Relaxed structures: Cmc21 Ag2GeS3(100) on C2/c Nb2O5(001)

2 cells of Ag2GeS3(100) on 3 of Nb2O5(001), with [01-1] along [1-30]; the film is strained by +4.4% and −0.7% in the plane and −2.9% along its normal. The learned potential PET-MAD placed the film on the substrate, for up to three pairs of terminations. DFT then relaxed up to 6 Å on each side of the interface, with the rest of the substrate held and the rest of the film rigid, and the same atoms of each slab alone.

The interface (32 Ag, 16 Ge, 42 Nb, 105 O and 48 S atoms), relaxed in r2SCAN+rVV10:
243
Lattice="-7.3021 -6.385 0 7.3021 -6.385 0 0 0 56" pbc="T T F"
O -0.197 -12.45 7.018
O -2.631 -6.065 7.018
O 2.237 -6.065 7.018
O -5.023 -4.962 7.965
O -0.155 -4.962 7.965
O 4.713 -4.962 7.965
O -4.031 -8.228 8.171
O 0.837 -8.228 8.171
O -1.597 -1.843 8.171
Nb -3.565 -6.312 8.413
Nb 1.303 -6.312 8.413
Nb 6.171 -6.312 8.413
Nb 1.222 -10.023 8.761
Nb -1.212 -3.638 8.761
Nb 3.656 -3.638 8.761
O -0.355 -10.857 9.318
O -2.789 -4.472 9.318
O 2.079 -4.472 9.318
O -2.128 -6.971 9.723
O 2.74 -6.971 9.723
O 0.306 -0.587 9.723
O -2.739 -9.77 10.262
O 2.129 -9.77 10.262
O -0.305 -3.384 10.262
O -4.549 -5.982 10.671
O 0.319 -5.982 10.671
O 5.187 -5.982 10.671
Nb -1.184 -10.632 11.349
O -0.501 -8.805 11.254
O 4.367 -8.805 11.254
Nb -6.053 -7.034 11.283
Nb -1.184 -7.034 11.283
Nb 3.684 -7.034 11.283
Nb -3.618 -4.247 11.349
Nb 1.25 -4.247 11.349
O 1.933 -2.42 11.254
O 0.351 -11.604 11.978
O -2.083 -5.219 11.978
O 2.785 -5.219 11.978
O -2.715 -7.716 12.487
O 2.153 -7.716 12.487
O -0.281 -1.331 12.487
O -2.158 -10.604 12.846
O -4.592 -4.219 12.846
O 0.276 -4.219 12.846
O -5.22 -6.727 13.357
O -0.352 -6.727 13.357
O 4.516 -6.727 13.357
Nb 1.175 -11.314 14.013
O 0.486 -9.53 14.009
Nb -3.693 -7.746 14.005
Nb 1.175 -7.746 14.005
Nb -1.259 -4.928 14.013
Nb 3.609 -4.928 14.013
O -1.948 -3.145 14.009
O 2.92 -3.145 14.009
Nb -1.259 -1.361 14.005
O -0.352 -12.332 14.661
O -2.786 -5.947 14.661
O 2.082 -5.947 14.661
O -2.158 -8.455 15.171
O 2.71 -8.455 15.171
O 0.276 -2.07 15.171
O -5.144 -4.939 15.524
O -0.276 -4.939 15.524
O 4.592 -4.939 15.524
O -4.516 -7.447 16.034
O 0.352 -7.447 16.034
O 5.22 -7.447 16.034
O -0.486 -10.25 16.686
Nb -1.175 -8.466 16.682
Nb 3.693 -8.466 16.682
Nb -3.609 -5.649 16.69
Nb 1.259 -5.649 16.69
Nb 6.127 -5.649 16.69
O -2.92 -3.865 16.686
O 1.948 -3.865 16.686
Nb 1.259 -2.081 16.682
O -6.95 -6.667 17.338
O -2.082 -6.667 17.338
O 2.786 -6.667 17.338
O -2.71 -9.175 17.849
O 2.158 -9.175 17.849
O -0.276 -2.79 17.849
O -4.592 -5.659 18.201
O 0.276 -5.659 18.201
O 5.144 -5.659 18.201
O -5.22 -8.167 18.711
O -0.352 -8.167 18.711
O 4.516 -8.167 18.711
O 0.486 -10.97 19.363
Nb -3.693 -9.186 19.36
Nb 1.175 -9.186 19.36
Nb -6.127 -6.369 19.367
Nb -1.259 -6.369 19.367
Nb 3.609 -6.369 19.367
O -1.948 -4.585 19.363
O 2.92 -4.585 19.363
Nb -1.259 -2.801 19.36
O -2.786 -7.388 20.016
O 2.082 -7.387 20.016
O -0.352 -1.002 20.016
O -2.142 -9.91 20.479
O 2.734 -9.911 20.509
O 0.277 -3.529 20.493
O -5.136 -6.391 20.879
O -0.272 -6.396 20.879
O 4.589 -6.403 20.883
O 0.363 -8.903 21.371
O -2.076 -2.514 21.396
O 2.781 -2.515 21.378
Nb -1.166 -9.904 21.99
Nb -3.614 -3.491 22.028
Nb 1.242 -3.492 22.009
O -0.477 -11.71 22.068
Nb -3.603 -7.083 22.064
Nb 1.28 -7.086 22.055
Nb 6.123 -7.098 22.084
O -2.917 -5.308 22.109
O 1.942 -5.305 22.088
O -2.09 -8.137 22.668
O 2.773 -8.131 22.679
O 0.324 -1.746 22.683
O 4.553 -4.349 23.077
O 2.158 -10.716 23.152
O -0.305 -4.324 23.154
O -4.557 -7.146 23.61
O 0.32 -7.149 23.6
O 5.179 -7.123 23.643
O -0.35 -9.688 23.973
O 2.055 -3.261 23.991
O -2.763 -3.236 24.083
Nb 1.231 -10.446 24.644
Nb 3.635 -4.078 24.573
Nb -1.203 -4.085 24.67
Nb -1.162 -7.808 24.83
Nb 3.741 -7.763 24.965
Nb 1.341 -1.423 24.959
O 3.224 -5.874 25.129
O -6.364 -5.868 25.22
O -1.564 -5.92 25.172
O -2.603 -9.096 25.273
O 2.314 -9.108 25.406
O -0.13 -2.732 25.419
O -4.889 -8.191 26.218
O -0.203 -8.233 26.193
O 4.716 -7.868 26.363
S -1.867 -10.393 28.137
S -1.868 -3.908 28.077
S 1.527 -7.105 28.191
S -6.509 -6.909 28.324
Ag 0.012 -5.301 28.591
Ag -0.676 -8.253 28.655
Ag -1.434 -1.539 28.727
Ag 0.432 -10.933 29.05
S -3.096 -6.82 29.672
S 2.248 -3.576 29.751
Ge -5.232 -7.636 29.917
Ge -2.897 -4.525 29.908
Ge 4.381 -4.415 29.992
Ge 2.288 -7.604 30.153
S 2.379 -9.936 30.251
S 4.358 -6.725 30.365
Ag -1.425 -7.601 31.488
Ag 0.77 -4.561 31.574
S -1.736 -4.137 31.738
S -1.903 -10.11 31.807
S -6.093 -7.118 31.87
S 1.032 -7.119 31.868
Ag -1.075 -1.718 31.877
Ag 0.304 -11.157 31.997
S 1.935 -10.391 33.855
S -2.543 -7.188 33.86
S 4.759 -7.188 33.86
S 1.935 -4.006 33.855
Ag -4.942 -7.903 33.985
Ag 2.36 -7.903 33.985
Ag -2.942 -4.667 33.996
Ag 4.36 -4.667 33.996
Ge 0.874 -10.916 35.68
S -1.248 -10.022 35.676
Ge -1.47 -7.693 35.682
S -6.633 -6.844 35.683
S 0.669 -6.844 35.683
Ge 0.874 -4.531 35.68
S -1.248 -3.637 35.676
Ge -1.47 -1.308 35.682
Ag -4.941 -7.899 37.375
Ag 2.361 -7.899 37.375
Ag -2.942 -4.668 37.354
Ag 4.36 -4.668 37.354
S 1.941 -10.391 37.5
S -2.543 -7.185 37.503
S 4.759 -7.185 37.503
S 1.941 -4.006 37.5
S -1.717 -10.391 39.54
S -6.194 -7.188 39.545
S 1.108 -7.188 39.545
S -1.716 -4.006 39.54
Ag 0.709 -11.052 39.681
Ag -1.291 -7.903 39.67
Ag 0.709 -4.667 39.681
Ag -1.291 -1.518 39.67
S 2.403 -10.022 41.361
Ge -5.121 -7.693 41.367
Ge 2.181 -7.693 41.367
S -2.982 -6.844 41.368
S 4.32 -6.844 41.368
Ge -2.777 -4.531 41.365
Ge 4.525 -4.531 41.365
S 2.403 -3.637 41.361
Ag 0.709 -11.053 43.039
Ag 0.709 -4.668 43.039
Ag -1.29 -7.899 43.059
Ag -1.29 -1.514 43.059
S -1.71 -10.391 43.185
S -6.194 -7.185 43.188
S 1.108 -7.185 43.188
S -1.71 -4.006 43.185
S 1.864 -10.341 45.256
Ag -4.862 -7.865 45.306
Ag 2.44 -7.865 45.306
S -2.471 -7.153 45.252
S 4.83 -7.153 45.252
Ag -3.054 -4.679 45.293
Ag 4.248 -4.679 45.293
S 1.864 -3.957 45.256
Ge 0.812 -10.895 47.098
S -1.31 -10.027 47.055
Ge -1.418 -7.7 47.095
S -6.594 -6.835 47.066
S 0.708 -6.835 47.066
Ge 0.812 -4.51 47.098
S -1.31 -3.643 47.055
Ge -1.418 -1.315 47.095
Ag -4.585 -8.117 48.282
Ag 2.717 -8.117 48.282
Ag -3.314 -4.907 48.282
Ag 3.988 -4.907 48.282
S 1.809 -10.336 48.944
S -2.419 -7.139 48.938
S 4.883 -7.139 48.938
S 1.809 -3.951 48.944

The strained slab of Cmc21 Ag2GeS3(100) alone (32 Ag, 16 Ge and 48 S atoms), relaxed in r2SCAN+rVV10:
96
Lattice="-7.3021 -6.385 0 7.3021 -6.385 0 0 0 34.56" pbc="T T F"
S -1.82 -10.454 6.871
S 1.372 -7.205 6.864
S -6.155 -7.134 6.877
S -1.839 -3.871 6.882
Ag 0.098 -5.222 7.404
Ag -0.72 -8.348 7.47
Ag 0.438 -11.233 7.643
Ag -1.041 -1.621 7.655
S -2.941 -6.846 8.565
S 2.334 -3.654 8.602
Ge -5.064 -7.705 8.662
Ge -2.825 -4.516 8.708
Ge 4.45 -4.5 8.736
Ge 2.268 -7.708 8.787
S 2.371 -10.036 8.875
S 4.364 -6.828 8.935
Ag -1.328 -7.749 10.382
Ag 0.745 -4.626 10.373
S -6.058 -7.164 10.55
Ag 0.504 -11.129 10.608
S -1.809 -10.264 10.562
S 1.115 -7.167 10.567
S -1.719 -4.067 10.553
Ag -1.099 -1.607 10.634
S 1.941 -10.412 12.612
S -2.537 -7.209 12.617
S 4.765 -7.209 12.617
S 1.941 -4.027 12.612
Ag -4.936 -7.925 12.742
Ag 2.366 -7.925 12.742
Ag -2.936 -4.689 12.753
Ag 4.366 -4.689 12.753
Ge 0.881 -10.937 14.437
S -1.242 -10.043 14.433
Ge -1.463 -7.715 14.439
S -6.627 -6.866 14.44
S 0.675 -6.866 14.44
Ge 0.881 -4.553 14.437
S -1.242 -3.658 14.433
Ge -1.463 -1.33 14.439
Ag -4.935 -7.921 16.131
Ag 2.367 -7.921 16.131
Ag -2.936 -4.689 16.111
Ag 4.367 -4.689 16.111
S 1.947 -10.412 16.257
S -2.537 -7.206 16.26
S 4.765 -7.207 16.26
S 1.947 -4.027 16.257
S -1.71 -10.412 18.297
S -6.188 -7.209 18.302
S 1.114 -7.209 18.302
S -1.71 -4.027 18.297
Ag 0.715 -11.074 18.438
Ag -1.285 -7.925 18.427
Ag 0.715 -4.689 18.438
Ag -1.285 -1.54 18.427
S 2.409 -10.043 20.118
Ge -5.114 -7.715 20.124
Ge 2.188 -7.715 20.124
S -2.976 -6.866 20.125
S 4.326 -6.866 20.125
Ge -2.77 -4.553 20.122
Ge 4.532 -4.553 20.122
S 2.409 -3.658 20.118
Ag 0.716 -11.074 21.796
Ag -1.284 -7.921 21.816
Ag 0.716 -4.689 21.796
Ag -1.284 -1.536 21.816
S -1.704 -10.412 21.942
S -6.188 -7.206 21.945
S 1.114 -7.207 21.945
S -1.704 -4.027 21.942
S 1.87 -10.363 24.013
S -2.465 -7.175 24.009
S 4.837 -7.175 24.009
Ag -3.048 -4.7 24.05
Ag 4.254 -4.7 24.05
S 1.87 -3.978 24.013
Ag -4.855 -7.886 24.062
Ag 2.447 -7.886 24.062
S -1.304 -10.049 25.812
S -6.588 -6.856 25.822
S 0.714 -6.856 25.822
S -1.304 -3.664 25.812
Ge 0.818 -10.916 25.855
Ge -1.412 -7.721 25.851
Ge 0.818 -4.531 25.855
Ge -1.412 -1.336 25.851
Ag -4.579 -8.138 27.039
Ag 2.723 -8.138 27.039
Ag -3.308 -4.928 27.039
Ag 3.994 -4.928 27.039
S 1.816 -10.358 27.701
S -2.413 -7.161 27.695
S 4.889 -7.161 27.695
S 1.816 -3.973 27.701
